Relaxed surfaces of Sc4GeTe3 (P2/c)

Miller indices refer to the conventional cell with roughly a = 7.1 Å, b = 8.2 Å, c = 7.1 Å, beta = 109.5°. A slab's termination, or an adsorbate's site, needn't be the most stable one. Unless it was free, the lattice is the bulk crystal's, which may come from another functional.

A (10-1) slab (4 Ge, 16 Sc and 12 Te atoms), relaxed in r2SCAN:
32
Lattice="8.2368 0 0 0 8.2321 0 0 0 23.9593" pbc="T T F"
Te 1.027 5.136 7.369
Te 5.142 5.145 7.425
Te 5.139 1.027 7.466
Ge 1.031 1.034 7.567
Sc 2.919 2.907 7.849
Sc 7.369 2.906 7.84
Sc 2.906 7.357 7.855
Sc 7.34 7.338 7.992
Sc 0.915 0.89 10.326
Sc 5.349 5.337 10.361
Sc 0.89 5.364 10.389
Sc 5.311 0.925 10.592
Te 3.125 3.123 10.622
Te 7.246 3.125 10.646
Ge 7.212 7.228 10.619
Te 3.129 7.203 10.663
Te 1.066 1.029 13.297
Ge 5.22 1.004 13.341
Te 1.071 5.109 13.337
Te 5.187 5.107 13.314
Sc 7.121 7.307 13.368
Sc 3.306 2.868 13.57
Sc 7.084 2.896 13.598
Sc 3.28 7.342 13.634
Sc 5.093 0.894 15.968
Sc 1.29 0.875 16.105
Sc 1.277 5.325 16.11
Sc 5.064 5.326 16.119
Ge 3.165 7.198 16.392
Te 7.29 3.087 16.534
Te 7.293 7.205 16.494
Te 3.169 3.096 16.591

A (121) slab (8 Ge, 32 Sc and 24 Te atoms), relaxed in r2SCAN:
64
Lattice="11.5943 0 0 0.1099 11.6447 0 0 0 24.2104" pbc="T T F"
Te 4.403 0.018 7.482
Te 1.519 2.9 7.47
Te 4.468 5.84 7.5
Te 1.612 8.753 7.498
Te 7.328 2.892 7.626
Te 10.199 0.023 7.657
Ge 10.235 5.864 7.69
Ge 7.419 8.705 7.69
Sc 7.545 5.978 7.932
Sc 10.138 8.559 7.947
Sc 4.756 8.72 7.943
Sc 1.494 0.001 8.015
Sc 10.217 3.225 7.966
Sc 7.423 11.375 7.968
Sc 4.424 2.966 8.139
Sc 1.358 5.83 8.072
Sc 10.44 5.84 10.433
Sc 7.369 8.701 10.41
Sc 4.37 0.272 10.501
Sc 1.687 3.091 10.51
Sc 4.254 5.66 10.508
Sc 1.566 8.456 10.476
Ge 4.411 2.944 10.739
Sc 7.121 2.914 10.743
Ge 1.555 5.797 10.703
Sc 10.172 0.028 10.794
Te 10.198 2.926 10.761
Te 7.328 5.813 10.755
Te 4.458 8.766 10.754
Te 10.271 8.761 10.784
Te 1.597 11.622 10.794
Te 7.376 11.626 10.772
Te 1.507 2.899 13.45
Sc 1.532 5.797 13.417
Te 4.438 5.844 13.438
Te 10.217 5.848 13.416
Te 1.543 8.709 13.427
Te 4.376 0.012 13.456
Ge 10.149 0.028 13.508
Sc 4.583 2.912 13.468
Ge 7.294 2.881 13.472
Te 7.356 8.704 13.456
Sc 7.45 0.165 13.703
Sc 10.017 2.734 13.701
Sc 7.334 5.553 13.709
Sc 10.249 9.014 13.735
Sc 4.445 8.769 13.8
Sc 1.374 11.63 13.777
Sc 7.28 2.86 16.072
Sc 10.457 11.64 16.138
Sc 1.487 2.6 16.244
Sc 10.21 5.824 16.195
Sc 4.391 6.095 16.243
Sc 7.058 8.75 16.267
Sc 1.676 8.911 16.264
Sc 4.269 11.492 16.278
Ge 4.395 8.765 16.52
Ge 1.579 11.606 16.52
Te 4.376 2.933 16.584
Te 1.506 5.802 16.553
Te 10.185 2.925 16.741
Te 7.301 5.807 16.728
Te 10.202 8.717 16.712
Te 7.346 11.63 16.711

A (010) slab (4 Ge, 16 Sc and 12 Te atoms), relaxed in r2SCAN:
32
Lattice="7.0662 0 0 2.3557 6.7569 0 0 0 29.3887" pbc="T T F"
Te 1.767 0 7.278
Te 6.477 3.378 7.438
Sc 4.242 1.524 7.917
Sc 8.713 5.233 7.917
Sc 0.544 1.477 9.546
Sc 5.344 5.279 9.546
Te 2.944 3.378 9.572
Ge 5.3 0 9.704
Ge 1.767 0 11.524
Sc 4.034 1.503 11.54
Sc 1.854 5.254 11.54
Te 6.477 3.378 11.553
Sc 0.702 1.566 13.401
Sc 5.187 5.191 13.401
Te 5.3 0 13.73
Te 2.944 3.378 13.728
Te 1.767 0 15.659
Te 6.477 3.378 15.661
Sc 4.235 1.566 15.987
Sc 8.72 5.191 15.987
Sc 7.567 1.503 17.849
Te 2.944 3.378 17.836
Sc 5.388 5.254 17.849
Ge 5.3 0 17.864
Ge 1.767 0 19.685
Sc 4.078 1.477 19.843
Te 6.477 3.378 19.817
Sc 8.877 5.279 19.843
Sc 0.709 1.524 21.472
Sc 5.18 5.233 21.472
Te 2.944 3.378 21.951
Te 5.3 0 22.11
